Relaxed structures from a DFT study of an O vacancy in a stack of amorphous HfO2 between TiN(001) electrodes

They can include metastable forms and reference structures, such as a clean host or a free molecule. Learned potentials proposed many of the starting structures, and made any amorphous part.

A periodic cell (Hf53N65O105Ti65, net moment 1 μB), relaxed in HSE06:
288
Lattice="10.79 0 0 0 10.79 0 -0.3902 -0.1193 27.2244" pbc="T T T"
Ti 4.086 3.235 0.018
N 10.294 4.455 0.014
N 5.313 7.788 0.015
N 9.397 8.659 0.018
N 0.328 0.308 0.073
Ti 2.384 0.711 0.063
N 4.481 1.151 0.089
Ti 6.553 1.682 0.077
N 8.617 1.986 0.096
Ti 10.691 2.266 0.131
Ti 8.133 4.084 0.091
Ti 1.657 4.911 0.088
Ti 5.655 5.718 0.067
N 7.782 6.153 0.087
Ti 9.874 6.595 0.073
N 1.142 6.936 0.059
Ti 3.231 7.346 0.075
Ti 7.341 8.11 0.089
Ti 0.697 9.072 0.127
Ti 4.907 9.888 0.101
Ti 9.067 10.755 0.138
Ti 2.83 9.439 2.034
N 2.392 0.733 2.139
Ti 4.482 1.111 2.145
N 10.694 2.397 2.128
Ti 1.978 2.796 2.108
N 4.053 3.233 2.087
Ti 6.143 3.597 2.081
N 8.199 4.06 2.135
Ti 10.276 4.507 2.093
N 1.57 4.871 2.113
Ti 3.608 5.336 2.061
N 5.713 5.716 2.103
N 3.225 7.367 2.125
N 7.369 8.209 2.125
Ti 9.459 8.574 2.061
Ti 6.903 10.336 2.053
Ti 0.322 0.332 2.186
N 6.547 1.573 2.156
Ti 8.637 2.015 2.166
Ti 7.804 6.115 2.173
N 9.86 6.547 2.154
Ti 1.138 6.923 2.168
Ti 5.314 7.825 2.17
N 0.746 9.031 2.167
N 4.868 9.86 2.156
N 9.04 10.706 2.156
N 4.463 1.149 4.238
N 8.614 1.972 4.239
Ti 10.697 2.35 4.179
N 1.987 2.801 4.227
Ti 4.062 3.252 4.167
N 6.124 3.633 4.215
Ti 8.175 4.041 4.211
N 10.28 4.47 4.215
Ti 1.621 4.865 4.168
N 3.628 5.293 4.218
Ti 5.652 5.724 4.209
N 7.79 6.133 4.228
N 1.151 6.963 4.218
Ti 3.233 7.379 4.221
N 5.304 7.789 4.205
N 9.45 8.619 4.242
Ti 0.733 9.089 4.208
N 2.813 9.453 4.236
Ti 4.873 9.825 4.238
N 6.952 10.276 4.238
N 0.327 0.32 4.266
Ti 2.385 0.716 4.277
Ti 6.555 1.519 4.291
Ti 9.878 6.578 4.293
Ti 7.362 8.241 4.263
Ti 9.05 10.684 4.302
N 2.379 0.757 6.341
N 6.549 1.564 6.327
Ti 8.582 2.015 6.331
Ti 1.97 2.795 6.32
N 4.043 3.213 6.296
Ti 6.098 3.607 6.306
N 8.2 4.046 6.319
Ti 10.316 4.504 6.307
N 1.558 4.875 6.335
N 5.715 5.705 6.284
Ti 7.833 6.097 6.31
N 9.867 6.525 6.34
Ti 1.093 6.949 6.262
N 3.224 7.364 6.298
Ti 5.34 7.794 6.254
N 7.395 8.196 6.328
N 0.726 9.041 6.332
N 4.888 9.866 6.339
Ti 0.299 0.327 6.354
Ti 4.473 1.194 6.376
N 10.682 2.39 6.366
Ti 3.627 5.222 6.399
Ti 9.474 8.563 6.385
Ti 2.801 9.483 6.436
Ti 6.953 10.286 6.411
N 9.025 10.692 6.369
Ti 3.237 7.346 8.236
Ti 6.58 1.539 8.348
N 6.12 3.623 8.342
Ti 5.678 5.737 8.32
Ti 7.34 8.225 8.344
Ti 2.293 0.761 8.371
N 1.951 2.826 8.404
Ti 4.043 3.309 8.378
Ti 8.204 3.975 8.357
N 10.277 4.462 8.394
N 7.796 6.114 8.44
Ti 9.955 6.515 8.371
N 1.159 6.968 8.376
N 5.302 7.786 8.38
Ti 0.755 8.984 8.383
Ti 4.894 9.755 8.375
Ti 9.079 10.714 8.395
N 0.32 0.333 8.542
N 4.438 1.149 8.527
N 8.589 1.961 8.497
Ti 10.644 2.465 8.493
Ti 1.532 4.873 8.454
N 3.615 5.336 8.492
N 9.49 8.612 8.543
N 2.822 9.418 8.514
N 6.952 10.234 8.616
O 8.199 4.08 10.396
O 5.709 5.753 10.4
O 7.585 8.149 10.428
O 6.556 1.372 10.527
O 10.39 2.291 10.484
O 9.831 6.48 10.548
O 0.731 9.224 10.493
O 2.438 0.568 10.604
O 4.048 3.314 10.571
O 1.63 5.168 10.565
Hf 3.734 5.298 10.633
Hf 7.657 6.008 10.572
Hf 2.83 9.273 10.602
Hf 4.441 1.395 10.653
O 4.854 10.01 10.72
O 8.987 10.658 10.663
Hf 6.929 10.038 11.021
O 3.348 7.365 11.084
Hf 9.686 8.465 11.134
Hf 0.29 0.561 11.163
Hf 8.33 2.288 11.216
Hf 0.47 5.551 12.135
O 7.865 6.198 12.611
O 8.229 8.983 12.588
O 4.132 1.585 12.746
O 7.221 3.138 12.711
O 4.077 5.336 12.746
O 10.45 7.391 12.74
O 10.602 9.892 12.732
O 6.942 0.293 12.849
O 1.258 1.293 12.787
O 9.575 1.563 12.774
O 2.542 9.21 12.806
O 1.778 3.936 13.006
O 9.93 4.29 12.987
Hf 3.715 7.366 13.137
O 5.525 8.042 13.134
Hf 3.682 3.519 13.616
O 1.732 6.544 13.57
Hf 2.78 0.353 13.72
Hf 8.9 10.623 13.741
Hf 7.866 4.566 13.785
Hf 0.358 2.778 13.916
Hf 7.249 7.661 13.955
Hf 0.7 8.459 14.122
Hf 6.104 0.761 14.692
O 6.309 5.575 14.722
O 4.417 10.354 14.74
O 2.461 2.125 14.804
O 7.42 9.499 14.935
O 8.033 1.243 15.074
O 5.074 2.459 15.069
O 3.171 7.738 15.15
O 9.964 9.546 15.226
O 1.775 10.044 15.181
O 8.791 3.928 15.449
O 3.419 4.465 15.415
O 0.552 4.625 15.424
O -0.087 1.53 15.484
O 8.444 6.65 15.492
Hf 2.057 5.96 15.622
O 0.411 7.218 15.891
Hf 3.795 9.392 16.436
Hf 9.793 5.477 16.474
Hf 9.009 2.27 16.615
Hf 3.576 2.611 16.568
Hf 6.416 6.361 16.555
Hf 0.405 10.592 16.637
O 6.223 -0.014 16.691
Hf 7.97 9.604 16.909
O 3.328 0.664 17.07
O 4.922 7.791 17.092
O 9.305 0.367 17.315
O 7.369 2.428 17.678
O 10.206 3.578 17.687
O 2.157 6.334 17.691
O 2.027 9.274 17.708
O 5.064 5.219 17.805
O 7.736 5.26 17.761
O 7.319 7.858 17.919
O 4.958 2.537 18.014
O 2.399 3.571 17.971
O 10.182 9.106 17.984
O 1.029 1.051 18.104
O 10.092 6.393 18.329
Hf 0.841 7.715 18.503
O 4.516 9.858 18.461
Hf 5.97 0.835 18.642
Hf 6.406 3.859 18.723
O 7.572 10.399 18.824
Hf 2.705 0.095 19.044
Hf 3.331 5.193 18.955
Hf 0.699 2.844 19.109
Hf 5.393 8.09 19.102
Hf 8.359 6.516 19.475
Hf 9.532 10.352 19.598
O 9.753 1.574 19.755
O 3.823 7.032 19.936
O 6.838 2.116 20.064
O 6.406 6.611 20.104
O 0.711 10.044 20.128
O 4.462 0.976 20.16
O 4.728 4.211 20.243
O 8.667 8.482 20.223
O 7.647 4.529 20.276
O 1.98 1.623 20.407
O 2.098 4.335 20.411
O 1.187 7.062 20.385
O 10.371 3.797 20.546
O 5.984 9.328 20.621
O 3.072 9.636 20.753
Hf 8.562 2.778 20.855
O 9.404 6.247 21.234
Hf 3.433 2.855 21.521
Hf 0.47 5.333 21.527
Hf 5.762 5.369 21.722
Hf 1.529 -0.019 21.841
Hf 2.79 7.64 21.783
Hf 4.733 10.434 21.802
O 9.059 10.626 21.788
Hf 7.671 9.071 21.884
O 3.321 0.963 22.533
O 4.97 3.532 22.721
O 4.174 6.181 22.684
O 6.674 7.228 22.658
O 8.453 2.369 22.763
O 1.73 6.231 22.837
O 4.297 8.667 22.768
O 1.745 9.12 22.932
O 2.217 3.542 22.976
O 6.436 10.374 22.972
O 0.549 1.181 23.07
O 7.096 4.785 23.058
O 10.093 4.806 23.144
Hf 8.563 6.192 23.098
O 9.001 8.2 23.131
Hf 9.448 0.998 23.614
Hf 2.96 5.242 24.338
Hf 5.165 7.567 24.313
Hf 5.937 3.609 24.648
Hf 1.725 2.399 24.723
O 5.12 5.57 25.006
O 3.09 7.265 25
Hf 2.319 9.28 25.019
O 8.562 10.521 24.961
O 6.118 1.625 25.091
O 10.351 2.308 25.077
O 3.611 3.316 25.123
O 9.258 6.386 25.082
O 6.932 8.283 25.144
O 4.541 9.539 25.144
Hf 6.391 10.454 25.099
O 2.134 0.517 25.197
Hf 9.848 4.322 25.152
O 1.196 4.563 25.18
Hf 9.207 8.473 25.151
O 0.337 8.947 25.239
O 7.863 3.898 25.282
N 1.613 2.637 27.08
N 5.723 3.573 27.068
N 3.24 5.192 27.157
N 2.433 9.308 27.155
N 6.573 10.213 27.204

A periodic cell (Hf53N65O105Ti65, net moment 1 μB), relaxed in HSE06:
288
Lattice="10.79 0 0 0 10.79 0 -0.3902 -0.1193 27.2244" pbc="T T T"
Ti 4.064 3.251 0.023
N 10.272 4.47 0.013
N 5.298 7.807 0.014
N 9.382 8.674 0.021
N 0.31 0.324 0.075
Ti 2.365 0.732 0.066
N 4.46 1.168 0.093
Ti 6.533 1.696 0.086
N 8.597 2.004 0.095
Ti 10.668 2.282 0.134
Ti 8.115 4.102 0.094
Ti 1.635 4.925 0.09
Ti 5.638 5.737 0.067
N 7.764 6.169 0.086
Ti 9.855 6.607 0.075
N 1.122 6.954 0.06
Ti 3.212 7.362 0.078
Ti 7.326 8.13 0.097
Ti 0.68 9.089 0.128
Ti 4.89 9.907 0.102
Ti 9.049 10.77 0.141
Ti 2.807 9.457 2.039
N 2.37 0.749 2.142
Ti 4.456 1.129 2.148
N 10.672 2.414 2.132
Ti 1.955 2.812 2.107
N 4.029 3.251 2.091
Ti 6.12 3.616 2.081
N 8.177 4.076 2.137
Ti 10.255 4.522 2.094
N 1.548 4.888 2.118
Ti 3.584 5.352 2.058
N 5.69 5.734 2.103
N 3.202 7.384 2.127
N 7.349 8.227 2.13
Ti 9.44 8.588 2.064
Ti 6.882 10.352 2.058
Ti 0.301 0.348 2.187
N 6.524 1.589 2.161
Ti 8.616 2.033 2.166
Ti 7.783 6.132 2.173
N 9.839 6.562 2.155
Ti 1.115 6.943 2.169
Ti 5.291 7.84 2.172
N 0.723 9.048 2.169
N 4.847 9.877 2.159
N 9.018 10.722 2.16
N 4.437 1.166 4.24
N 8.588 1.988 4.239
Ti 10.668 2.37 4.183
N 1.959 2.818 4.229
Ti 4.033 3.274 4.171
N 6.098 3.65 4.217
Ti 8.149 4.056 4.212
N 10.254 4.485 4.218
Ti 1.597 4.88 4.172
N 3.604 5.311 4.22
Ti 5.625 5.744 4.21
N 7.765 6.148 4.23
N 1.124 6.979 4.22
Ti 3.204 7.389 4.221
N 5.28 7.807 4.208
N 9.425 8.634 4.244
Ti 0.703 9.102 4.218
N 2.787 9.47 4.236
Ti 4.849 9.84 4.246
N 6.926 10.292 4.236
N 0.3 0.337 4.27
Ti 2.361 0.74 4.282
Ti 6.532 1.534 4.287
Ti 9.856 6.587 4.293
Ti 7.345 8.261 4.259
Ti 9.02 10.701 4.302
N 2.347 0.775 6.341
N 6.516 1.577 6.331
Ti 8.557 2.03 6.332
Ti 1.939 2.804 6.329
N 4.015 3.233 6.299
Ti 6.072 3.626 6.309
N 8.17 4.058 6.315
Ti 10.28 4.519 6.314
N 1.53 4.892 6.339
N 5.686 5.723 6.282
Ti 7.8 6.109 6.313
N 9.841 6.542 6.339
Ti 1.071 6.968 6.266
N 3.195 7.381 6.301
Ti 5.307 7.813 6.256
N 7.367 8.214 6.333
N 0.696 9.057 6.331
N 4.856 9.883 6.338
Ti 0.279 0.345 6.359
Ti 4.431 1.208 6.375
N 10.652 2.406 6.371
Ti 3.606 5.245 6.404
Ti 9.45 8.578 6.388
Ti 2.762 9.504 6.428
Ti 6.921 10.298 6.403
N 8.997 10.706 6.376
Ti 3.2 7.36 8.247
N 6.091 3.639 8.343
Ti 8.16 3.955 8.349
Ti 5.648 5.768 8.319
Ti 2.26 0.793 8.372
Ti 6.549 1.521 8.355
N 1.916 2.844 8.415
Ti 4.022 3.337 8.377
N 10.244 4.471 8.403
N 7.774 6.123 8.418
Ti 9.938 6.524 8.37
N 1.131 6.987 8.382
N 5.276 7.812 8.379
Ti 7.329 8.272 8.356
Ti 0.705 9.003 8.378
Ti 4.873 9.779 8.37
Ti 9.015 10.732 8.402
N 4.401 1.184 8.521
N 8.552 1.961 8.484
Ti 10.601 2.478 8.496
Ti 1.513 4.887 8.458
N 3.592 5.357 8.495
N 9.449 8.626 8.547
N 2.787 9.439 8.506
N 0.281 0.353 8.556
N 6.916 10.252 8.592
O 8.118 4.025 10.414
O 5.706 5.788 10.396
O 10.298 2.284 10.506
Hf 7.678 5.969 10.514
O 9.805 6.502 10.529
O 7.58 8.155 10.469
O 0.68 9.241 10.494
O 2.386 0.599 10.613
O 6.497 1.321 10.618
Hf 4.396 1.423 10.644
O 4.027 3.35 10.587
O 1.628 5.176 10.562
Hf 3.739 5.343 10.635
Hf 2.775 9.286 10.596
O 4.756 10.069 10.602
O 8.934 10.64 10.783
O 3.326 7.391 11.031
Hf 9.64 8.486 11.144
Hf 0.266 0.59 11.151
Hf 6.743 9.902 11.215
Hf 8.25 2.26 11.291
Hf 0.536 5.589 12.151
O 5.593 8.534 12.494
O 7.822 6.129 12.551
O 10.459 7.397 12.716
O 8.219 8.95 12.73
O 1.208 1.388 12.785
O 4.132 1.618 12.779
O 4.101 5.403 12.752
O 2.577 9.275 12.772
O -0.145 9.912 12.765
O 9.523 1.605 12.865
O 7.272 3.122 12.873
O 6.956 0.259 12.989
O 9.974 4.353 12.97
O 1.779 3.992 13.059
Hf 3.859 7.495 13.11
Hf 3.677 3.581 13.618
O 1.811 6.66 13.572
Hf 6.914 7.548 13.638
Hf 2.696 0.391 13.694
Hf 8.968 10.647 13.704
Hf 8.011 4.617 13.88
Hf 0.313 2.842 14.016
Hf 0.678 8.443 14.115
Hf 5.981 0.849 14.675
O 6.34 5.666 14.707
O 4.398 10.406 14.661
O 2.433 2.144 14.851
O 5.07 2.539 15.096
O 3.402 7.775 15.136
O 1.714 10.035 15.121
O 9.081 3.57 15.286
O 8.661 6.189 15.345
O 9.812 9.473 15.261
O 7.955 0.628 15.352
O -0.142 1.359 15.438
O 3.474 4.487 15.434
O 7.057 8.34 15.45
O 0.702 4.628 15.454
Hf 2.206 6.057 15.592
O 0.591 7.308 15.953
Hf 9.91 5.261 16.519
Hf 6.605 6.453 16.538
Hf 4.027 9.416 16.468
Hf 3.541 2.639 16.587
O 6.009 10.582 16.576
Hf 9.079 2.106 16.671
Hf 0.441 10.458 16.66
Hf 7.92 9.647 16.814
O 3.526 0.668 17.137
O 5.068 7.793 17.149
O 9.409 0.272 17.456
O 7.3 2.357 17.469
O 10.206 3.435 17.699
O 7.842 5.2 17.66
O 2.368 6.329 17.656
O 2.135 9.263 17.678
O 5.241 5.303 17.825
O 1.142 1.026 18.012
O 4.949 2.631 18.028
O 2.404 3.6 17.992
O 7.479 7.786 17.985
O 10.309 9.012 18.02
O 10.23 6.272 18.311
Hf 0.967 7.627 18.415
O 4.567 9.79 18.543
Hf 5.891 0.838 18.565
Hf 6.516 3.842 18.66
O 7.492 10.349 18.688
Hf 2.747 0.041 19.045
Hf 3.48 5.183 18.968
Hf 0.784 2.774 19.13
Hf 5.547 8.05 19.143
Hf 8.483 6.483 19.451
Hf 9.565 10.282 19.558
O 9.814 1.522 19.722
O 6.923 2.081 19.931
O 3.976 6.984 19.999
O 4.513 0.964 20.144
O 7.871 4.467 20.112
O 0.729 10.096 20.134
O 4.862 4.212 20.248
O 6.566 6.569 20.173
O 8.698 8.492 20.242
O 1.303 7.027 20.33
O 2.033 1.612 20.385
O 2.234 4.341 20.442
O 10.492 3.716 20.578
O 6.036 9.308 20.665
Hf 8.63 2.728 20.809
O 3.087 9.631 20.767
O 9.518 6.246 21.215
Hf 3.467 2.882 21.549
Hf 0.551 5.288 21.546
Hf 5.744 5.432 21.752
Hf 2.809 7.652 21.787
Hf 4.761 10.431 21.805
O 9.064 10.648 21.786
Hf 1.549 -0.003 21.851
Hf 7.705 9.091 21.912
O 3.349 0.979 22.521
O 8.463 2.375 22.733
O 4.165 6.205 22.73
O 6.676 7.253 22.717
O 4.959 3.572 22.755
O 4.311 8.683 22.78
O 1.734 6.264 22.857
O 1.754 9.133 22.934
O 2.2 3.565 22.973
O 7.143 4.79 22.966
O 6.45 10.399 22.983
O 0.555 1.2 23.064
O 10.121 4.796 23.142
Hf 8.606 6.189 23.057
O 9.037 8.196 23.125
Hf 9.447 1.012 23.606
Hf 5.17 7.589 24.338
Hf 2.95 5.271 24.378
Hf 1.706 2.42 24.73
Hf 5.917 3.616 24.677
O 5.127 5.588 25.02
O 3.08 7.287 25.023
Hf 2.306 9.298 25.027
O 8.557 10.533 24.956
O 6.097 1.64 25.099
O 10.336 2.32 25.076
O 3.593 3.333 25.129
O 9.243 6.39 25.066
Hf 6.388 10.472 25.108
O 2.122 0.536 25.195
Hf 9.829 4.334 25.151
O 1.178 4.58 25.186
O 6.932 8.315 25.162
Hf 9.194 8.477 25.152
O 0.325 8.963 25.24
O 4.533 9.561 25.151
O 7.841 3.919 25.269
N 1.592 2.654 27.081
N 5.705 3.589 27.067
N 3.22 5.209 27.147
N 2.415 9.327 27.161
N 6.555 10.232 27.211

A periodic cell (Hf53N65O105Ti65), relaxed in HSE06:
288
Lattice="10.79 0 0 0 10.79 0 -0.3902 -0.1193 27.2244" pbc="T T T"
Ti 4.084 3.238 0.015
N 10.289 4.457 0.014
N 5.311 7.787 0.025
N 9.396 8.657 0.017
N 0.324 0.309 0.08
Ti 2.383 0.712 0.065
N 4.477 1.15 0.099
Ti 6.549 1.68 0.08
N 8.612 1.988 0.101
Ti 10.687 2.267 0.134
Ti 8.127 4.084 0.088
Ti 1.655 4.906 0.092
Ti 5.652 5.715 0.071
N 7.779 6.153 0.096
Ti 9.871 6.597 0.079
N 1.14 6.936 0.064
Ti 3.226 7.345 0.078
Ti 7.344 8.111 0.092
Ti 0.691 9.072 0.13
Ti 4.905 9.885 0.1
Ti 9.064 10.752 0.141
Ti 2.832 9.438 2.039
N 2.39 0.733 2.142
N 10.693 2.398 2.131
Ti 1.977 2.799 2.108
N 4.049 3.234 2.095
Ti 6.138 3.594 2.083
N 8.197 4.06 2.136
Ti 10.275 4.506 2.097
N 1.567 4.87 2.12
Ti 3.603 5.336 2.07
N 5.712 5.715 2.109
N 3.223 7.365 2.131
N 7.367 8.208 2.128
Ti 9.457 8.573 2.062
Ti 6.896 10.341 2.058
Ti 0.324 0.333 2.196
Ti 4.478 1.111 2.155
N 6.545 1.574 2.161
Ti 8.637 2.018 2.174
Ti 7.809 6.11 2.185
N 9.859 6.546 2.161
Ti 1.134 6.92 2.172
Ti 5.312 7.822 2.177
N 0.745 9.031 2.17
N 4.866 9.859 2.16
N 9.039 10.706 2.156
N 4.463 1.147 4.241
N 8.614 1.97 4.245
Ti 10.698 2.35 4.179
N 1.987 2.802 4.234
Ti 4.06 3.261 4.188
N 6.123 3.633 4.223
Ti 8.176 4.042 4.22
N 10.279 4.468 4.222
Ti 1.617 4.862 4.175
N 3.628 5.293 4.224
Ti 5.653 5.729 4.22
N 7.789 6.134 4.235
N 1.151 6.962 4.227
Ti 3.236 7.374 4.23
N 5.304 7.788 4.21
N 9.449 8.617 4.249
Ti 0.734 9.088 4.217
N 2.813 9.452 4.24
N 6.952 10.274 4.235
N 0.328 0.32 4.271
Ti 2.381 0.721 4.288
Ti 6.554 1.514 4.296
Ti 9.876 6.578 4.3
Ti 7.362 8.24 4.268
Ti 4.869 9.815 4.251
Ti 9.058 10.68 4.304
N 6.55 1.561 6.335
Ti 8.578 2.013 6.327
Ti 1.973 2.789 6.335
N 4.043 3.212 6.308
Ti 6.101 3.598 6.318
N 8.202 4.042 6.332
Ti 10.319 4.505 6.32
N 1.561 4.874 6.348
N 5.717 5.706 6.296
Ti 7.839 6.09 6.313
Ti 1.092 6.949 6.273
N 3.225 7.365 6.306
Ti 5.338 7.799 6.258
N 7.4 8.196 6.345
N 0.725 9.041 6.336
N 4.889 9.866 6.347
Ti 0.295 0.328 6.351
N 2.377 0.758 6.352
Ti 4.477 1.192 6.372
N 10.683 2.389 6.374
Ti 3.626 5.224 6.401
N 9.869 6.523 6.351
Ti 9.487 8.56 6.398
Ti 2.786 9.486 6.438
Ti 6.963 10.294 6.394
N 9.027 10.691 6.382
Ti 3.248 7.343 8.239
N 6.123 3.626 8.344
Ti 5.692 5.748 8.332
Ti 2.299 0.763 8.385
Ti 6.576 1.494 8.361
N 1.951 2.83 8.415
Ti 4.054 3.334 8.385
Ti 8.198 3.963 8.373
N 10.282 4.457 8.405
Ti 9.951 6.514 8.384
N 1.162 6.97 8.381
N 5.308 7.794 8.384
Ti 7.34 8.246 8.368
Ti 0.769 8.992 8.389
Ti 4.896 9.763 8.373
Ti 9.068 10.704 8.43
N 0.324 0.33 8.533
N 4.436 1.166 8.525
N 8.582 1.953 8.495
Ti 10.653 2.46 8.518
Ti 1.539 4.869 8.476
N 3.628 5.348 8.523
N 7.802 6.106 8.453
N 2.834 9.411 8.536
N 9.495 8.609 8.552
N 6.945 10.23 8.559
O 8.182 4.039 10.395
O 5.732 5.755 10.379
O 7.606 8.135 10.449
O 10.39 2.286 10.473
O 0.748 9.232 10.496
O 2.436 0.578 10.599
O 6.534 1.285 10.563
O 4.076 3.351 10.553
O 1.668 5.189 10.563
Hf 7.69 5.974 10.6
O 9.814 6.485 10.557
Hf 4.44 1.421 10.669
Hf 3.764 5.347 10.7
Hf 2.834 9.255 10.651
O 4.798 10.042 10.654
O 9 10.647 10.655
Hf 9.7 8.497 11.11
Hf 0.304 0.576 11.196
Hf 8.318 2.212 11.209
O 3.428 7.389 11.156
Hf 6.78 9.879 11.262
Hf 0.541 5.582 12.163
O 5.71 8.42 12.625
O 8.316 9.022 12.601
O 4.147 1.651 12.746
O 7.254 3.066 12.707
O 7.676 6.133 12.661
O 10.491 7.414 12.725
O 1.284 1.353 12.793
O 9.588 1.542 12.762
O 4.216 5.413 12.802
O 2.618 9.277 12.818
O -0.119 9.915 12.754
O 6.957 0.26 12.944
O 10.015 4.315 12.972
O 1.886 3.999 13.056
Hf 3.989 7.473 13.251
O 1.836 6.602 13.535
Hf 2.806 0.427 13.738
Hf 3.797 3.595 13.701
Hf 8.964 10.645 13.786
Hf 0.41 2.849 13.95
Hf 7.788 4.496 13.853
Hf 7.221 7.75 13.854
Hf 0.807 8.477 14.08
O 4.441 10.318 14.724
Hf 6.118 0.735 14.776
O 2.462 2.18 14.83
O 6.19 4.829 14.985
O 7.454 9.422 15.002
O 8.057 1.21 15.124
O 5.023 2.369 15.124
O 3.077 7.823 15.152
O 10.011 9.556 15.242
O 1.799 10.1 15.181
O 8.913 3.875 15.395
O 0.572 4.613 15.434
O 8.199 6.532 15.351
O -0.074 1.531 15.48
O 3.422 4.5 15.489
Hf 2.038 5.98 15.588
O 0.323 7.162 15.809
Hf 9.755 5.487 16.421
Hf 6.233 6.233 16.378
Hf 3.793 9.386 16.433
Hf 9.04 2.272 16.639
Hf 3.546 2.603 16.607
Hf 0.423 10.602 16.632
O 6.226 -0.047 16.727
Hf 8.005 9.603 16.962
O 3.315 0.652 17.081
O 4.825 7.73 17.111
O 9.335 0.382 17.357
O 7.372 2.421 17.665
O 10.204 3.614 17.698
O 7.686 5.279 17.688
O 2.115 6.343 17.676
O 2 9.271 17.709
O 5.014 5.195 17.82
O 7.272 7.867 17.879
O 4.954 2.514 18.027
O 2.382 3.568 18.008
O 10.153 9.095 17.987
O 1.031 1.066 18.119
O 10.061 6.398 18.278
Hf 0.815 7.715 18.51
O 4.508 9.847 18.469
Hf 5.964 0.828 18.667
Hf 6.4 3.859 18.681
O 7.585 10.417 18.854
Hf 3.299 5.211 18.959
Hf 2.692 0.085 19.05
Hf 0.693 2.855 19.125
Hf 5.389 8.07 19.062
Hf 8.322 6.513 19.417
Hf 9.541 10.364 19.611
O 9.745 1.586 19.774
O 3.808 7.028 19.95
O 6.828 2.124 20.064
O 6.395 6.616 20.108
O 0.717 10.046 20.128
O 4.452 0.973 20.172
O 4.703 4.212 20.248
O 7.646 4.535 20.216
O 8.661 8.476 20.206
O 1.973 1.624 20.421
O 2.075 4.343 20.426
O 1.163 7.067 20.385
O 10.358 3.805 20.558
O 5.971 9.322 20.614
O 3.064 9.631 20.764
Hf 8.545 2.797 20.851
O 9.368 6.241 21.214
Hf 3.426 2.853 21.515
Hf 0.446 5.349 21.519
Hf 5.741 5.37 21.705
Hf 2.787 7.64 21.782
Hf 4.73 10.424 21.802
O 9.06 10.613 21.794
Hf 1.531 -0.016 21.851
Hf 7.661 9.058 21.861
O 3.317 0.956 22.542
O 4.96 3.529 22.727
O 4.167 6.179 22.688
O 6.659 7.23 22.666
O 8.445 2.366 22.759
O 1.723 6.229 22.834
O 4.283 8.664 22.781
O 1.734 9.119 22.941
O 2.219 3.534 22.986
O 7.092 4.775 23.023
O 6.435 10.363 22.974
O 0.546 1.182 23.08
O 10.085 4.816 23.145
Hf 8.549 6.191 23.082
O 8.988 8.197 23.128
Hf 9.439 0.992 23.604
Hf 2.953 5.237 24.327
Hf 5.163 7.563 24.313
Hf 5.928 3.607 24.636
Hf 1.716 2.396 24.718
O 5.119 5.566 25.008
O 3.084 7.259 25.007
Hf 2.316 9.276 25.015
O 8.559 10.522 24.966
O 6.112 1.625 25.095
O 10.344 2.31 25.079
O 3.607 3.316 25.132
Hf 9.843 4.325 25.148
O 9.25 6.387 25.082
Hf 9.201 8.47 25.144
Hf 6.388 10.454 25.096
O 2.131 0.515 25.204
O 1.192 4.561 25.183
O 6.927 8.281 25.154
O 0.333 8.945 25.246
O 4.537 9.537 25.152
O 7.853 3.908 25.279
N 1.61 2.636 27.086
N 5.719 3.572 27.074
N 3.237 5.19 27.171
N 2.428 9.307 27.158
N 6.571 10.212 27.206
